Relaxed structures: Fm-3m NaCl(100) on P4/nmm LaCuOSe(102)

3 cells of NaCl(100) on 1 of LaCuOSe(102), with [011] along [010]; the film is strained by +3.0% and +1.1% in the plane and −0.6% along its normal. The learned potential PET-MAD placed the film on the substrate, for up to three pairs of terminations. DFT then relaxed up to 6 Å on each side of the interface, with the rest of the substrate held and the rest of the film rigid, and the same atoms of each slab alone.

The interface (21 Cl, 14 Cu, 14 La, 21 Na, 14 O and 14 Se atoms), relaxed in r2SCAN+rVV10:
98
Lattice="4.0426 0 0 0 11.9122 0 0 0 51.2" pbc="T T F"
O 0 1.399 6.518
Se 4.042 9.895 6.876
Cu 0.002 7.51 7.036
La 4.041 3.62 7.194
La 2.017 0.488 7.266
Se 2.021 6.237 7.273
O 2.021 2.746 7.961
Cu 2.023 8.868 7.961
Cu 0.005 10.063 9.341
O 4.042 4.103 9.444
Se 0.002 0.611 9.9
La 4.042 6.408 10.067
La 2.019 3.207 10.315
Se 2.024 8.999 10.425
O 2.022 5.494 10.898
Cu 2.024 11.438 10.878
Cu 0 0.937 12.375
O 0 6.893 12.375
Se 0 3.389 12.862
La 0 9.172 13.021
La 2.021 5.986 13.214
Se 2.021 11.77 13.373
Cu 2.021 2.309 13.86
O 2.021 8.265 13.86
Cu 0 3.681 15.344
O 0 9.637 15.344
Se 0 6.133 15.831
La 0 0.004 15.99
La 2.021 8.729 16.183
Se 2.021 2.601 16.342
Cu 2.021 5.053 16.829
O 2.021 11.009 16.829
O 0 0.469 18.313
Cu 0 6.425 18.313
Se 0 8.876 18.8
La 0 2.748 18.959
La 2.021 11.473 19.152
Se 2.021 5.345 19.311
O 2.021 1.84 19.797
Cu 2.021 7.797 19.797
O 4.042 3.238 21.279
Cu 0.001 9.152 21.302
Se 4.039 11.615 21.723
La 4.041 5.518 21.916
La 2.02 2.314 22.104
Se 2.02 8.074 22.311
O 2.02 4.609 22.775
Cu 2.016 10.523 22.758
Cu 0.002 11.727 24.175
O 4.038 5.967 24.288
Se 0.007 2.408 24.84
La 4.036 8.196 25.04
Cu 2.029 1.169 25.111
La 2.018 5.051 25.059
Se 2.019 10.707 25.242
O 2.014 7.266 25.815
Cl 4.014 4.875 27.769
Na 1.964 2.659 28.09
Na 1.998 7.028 28.09
Cl 4.017 8.886 28.116
Na 1.978 10.886 28.127
Cl 3.991 0.858 28.279
Na 4.002 4.868 30.801
Cl 1.983 6.833 30.831
Na 3.999 0.885 30.92
Cl 1.978 2.937 30.85
Na 4.003 8.858 30.875
Cl 1.979 10.799 30.917
Cl 4.001 0.899 33.636
Na 1.979 2.885 33.636
Cl 4.001 4.87 33.636
Na 1.979 6.856 33.636
Cl 4.001 8.841 33.636
Na 1.979 10.826 33.636
Na 4.001 0.899 36.394
Cl 1.979 2.885 36.394
Na 4.001 4.87 36.394
Cl 1.979 6.856 36.394
Na 4.001 8.841 36.394
Cl 1.979 10.826 36.394
Cl 4.001 0.899 39.153
Na 1.979 2.885 39.153
Cl 4.001 4.87 39.153
Na 1.979 6.856 39.153
Cl 4.001 8.841 39.153
Na 1.979 10.826 39.153
Na 4.012 0.905 41.932
Cl 1.98 2.883 41.901
Na 4.012 4.876 41.932
Cl 1.98 6.854 41.901
Na 4.012 8.846 41.932
Cl 1.98 10.825 41.901
Na 1.982 2.884 44.621
Na 1.982 6.855 44.621
Na 1.982 10.825 44.621
Cl 4.003 0.896 44.722
Cl 4.003 4.867 44.722
Cl 4.003 8.838 44.722

The strained slab of Fm-3m NaCl(100) alone (21 Cl and 21 Na atoms), relaxed in r2SCAN+rVV10:
42
Lattice="4.0426 0 0 0 11.9122 0 0 0 30.24" pbc="T T F"
Cl 3.994 0.888 6.792
Cl 3.99 4.853 6.795
Cl 3.993 8.829 6.796
Na 1.979 2.87 6.902
Na 1.973 6.837 6.895
Na 1.964 10.808 6.9
Na 3.984 0.886 9.575
Cl 1.966 2.873 9.614
Na 3.985 4.853 9.58
Cl 1.968 6.842 9.61
Na 3.991 8.826 9.578
Cl 1.968 10.815 9.612
Cl 3.991 0.894 12.361
Na 1.97 2.879 12.361
Cl 3.991 4.864 12.361
Na 1.97 6.85 12.361
Cl 3.991 8.835 12.361
Na 1.97 10.821 12.361
Na 3.991 0.894 15.12
Cl 1.97 2.879 15.12
Na 3.991 4.864 15.12
Cl 1.97 6.85 15.12
Na 3.991 8.835 15.12
Cl 1.97 10.821 15.12
Cl 3.991 0.894 17.879
Na 1.97 2.879 17.879
Cl 3.991 4.864 17.879
Na 1.97 6.85 17.879
Cl 3.991 8.835 17.879
Na 1.97 10.821 17.879
Cl 1.97 2.877 20.626
Cl 1.97 6.848 20.626
Cl 1.97 10.819 20.626
Na 4.002 0.899 20.657
Na 4.002 4.87 20.657
Na 4.002 8.841 20.657
Na 1.972 2.878 23.346
Na 1.972 6.849 23.346
Na 1.972 10.82 23.346
Cl 3.993 0.891 23.448
Cl 3.993 4.861 23.448
Cl 3.993 8.832 23.448
